Relaxed surfaces of Ti2AlC (P63/mmc)

Miller indices refer to the conventional cell with roughly a = 3.0 Å, c = 13.6 Å. A slab's termination, or an adsorbate's site, needn't be the most stable one. Unless it was free, the lattice is the bulk crystal's, which may come from another functional.

A (0001) slab (2 Al, 2 C and 4 Ti atoms), relaxed in PBEsol with the first 3 atoms held:
8
Lattice="3.0377 0 0 -1.5189 2.6307 0 0 0 26.0627" pbc="T T F"
C 0 0 10.759
Ti 0 1.754 11.895
Al 1.519 0.877 14.168
Al 0 1.754 7.395
Ti 1.519 0.877 9.608
Ti 0 1.754 16.425
C 0 0 17.585
Ti 1.519 0.877 18.694

A (10-10) slab (8 Al, 8 C and 16 Ti atoms), relaxed in PBEsol:
32
Lattice="3.0377 0 0 0 13.6359 0 0 0 26.0998" pbc="T T F"
Al 1.519 3.409 7.74
Ti 0 1.133 8.362
Ti 0 5.684 8.362
C 1.519 6.887 9.036
C 1.519 13.567 9.036
Ti 0 7.959 9.999
Ti 0 12.495 9.999
Al 0 3.409 10.108
Ti 1.519 1.143 10.842
Ti 1.519 5.675 10.842
Al 1.519 10.227 10.945
C 0 6.821 11.733
C 0 13.633 11.733
Al 1.519 3.409 12.643
Ti 1.519 7.945 12.609
Ti 1.519 12.509 12.609
Ti 0 1.127 13.491
Ti 0 5.691 13.491
Al 0 10.227 13.457
C 1.519 0.003 14.367
C 1.519 6.815 14.367
Al 0 3.409 15.155
Ti 0 7.96 15.258
Ti 0 12.493 15.258
Al 1.519 10.227 15.991
Ti 1.519 1.141 16.101
Ti 1.519 5.677 16.101
C 0 0.069 17.064
C 0 6.749 17.064
Ti 1.519 7.951 17.738
Ti 1.519 12.502 17.738
Al 0 10.227 18.359

A (10-11) slab (8 Al, 8 C and 16 Ti atoms), relaxed in PBEsol with the first 13 atoms held:
32
Lattice="3.0377 0 0 1.5189 13.8874 0 0 0 25.8933" pbc="T T F"
C 1.519 12.891 11.009
Ti 1.519 4.749 11.225
Ti 3.038 11.609 11.655
Al 1.519 9.211 12.086
C 3.038 5.698 12.301
Al 1.519 2.184 12.516
Ti 1.519 13.674 12.947
Ti 1.519 6.647 13.377
C 3.038 12.392 13.592
Ti 3.038 4.25 13.808
Ti 1.519 11.111 14.238
Al 3.038 8.713 14.669
C 1.519 5.199 14.884
Al 1.519 3.061 7.685
Ti 3.038 0.733 7.901
C 3.038 13.313 8.343
Ti 3.038 5.165 8.733
Ti 1.519 12.09 9.087
C 1.519 6.171 9.642
Al 3.038 9.731 9.689
Al 3.038 2.654 10.038
Ti 1.519 0.284 10.342
Ti 3.038 7.122 10.751
Al 3.038 1.711 15.02
Ti 3.038 13.173 15.512
Ti 3.038 6.165 15.972
C 1.519 11.938 16.255
Ti 1.519 3.765 16.382
Ti 3.038 10.63 16.702
Al 1.519 8.302 17.095
C 3.038 4.633 17.556
Ti 1.519 5.728 18.299

A (20-21) slab (16 Al, 16 C and 32 Ti atoms), relaxed in PBEsol with the first 28 atoms held:
64
Lattice="3.0377 0 0 1.5189 27.3985 0 0 0 26.92" pbc="T T F"
Ti 1.519 18.808 11.278
Al 1.519 2.804 11.496
C 3.038 13.068 11.605
Al 1.519 23.332 11.714
Ti 1.519 7.328 11.932
Ti 3.038 0.457 12.151
C 3.038 19.854 12.26
Ti 1.519 11.853 12.369
Ti 3.038 4.982 12.587
Al 1.519 16.377 12.805
C 3.038 26.641 12.914
Al 3.038 9.506 13.024
Ti 1.519 20.9 13.242
Ti 3.038 14.03 13.46
C 1.519 6.029 13.569
Ti 1.519 25.426 13.678
Ti 3.038 18.555 13.896
Al 3.038 2.551 14.115
C 1.519 12.815 14.224
Al 3.038 23.079 14.333
Ti 3.038 7.075 14.551
Ti 1.519 0.204 14.769
C 1.519 19.602 14.878
Ti 3.038 11.601 14.988
Ti 1.519 4.73 15.206
Al 3.038 16.124 15.424
C 1.519 26.388 15.533
Al 1.519 9.254 15.642
Ti 3.038 5.441 7.603
Al 1.519 16.836 7.943
C 1.519 6.6 8.24
Ti 3.038 14.516 8.354
Ti 3.038 19.038 8.791
C 1.519 13.253 8.911
Al 3.038 2.996 9.044
Ti 3.038 7.573 9.327
Ti 1.519 0.717 9.645
C 1.519 20.168 9.578
Ti 3.038 12.099 9.77
Ti 1.519 5.226 9.961
C 1.519 26.858 10.216
Al 3.038 16.619 10.305
Al 1.519 9.74 10.496
Ti 3.038 21.146 10.634
Ti 1.519 14.288 10.825
C 3.038 6.291 10.96
Ti 3.038 25.694 11.068
Ti 3.038 20.655 15.876
Ti 1.519 13.775 16.064
C 3.038 5.781 16.241
Ti 3.038 25.17 16.314
Ti 1.519 18.311 16.505
Al 1.519 2.252 16.556
Al 1.519 22.839 16.839
C 3.038 12.615 16.917
Ti 1.519 6.85 17.076
Ti 1.519 27.352 17.379
Ti 1.519 11.366 17.496
C 3.038 19.285 17.564
Al 3.038 9.046 17.996
C 3.038 26.195 18.229
Ti 1.519 20.414 18.354
Ti 1.519 24.934 18.79
Al 3.038 22.616 19.199
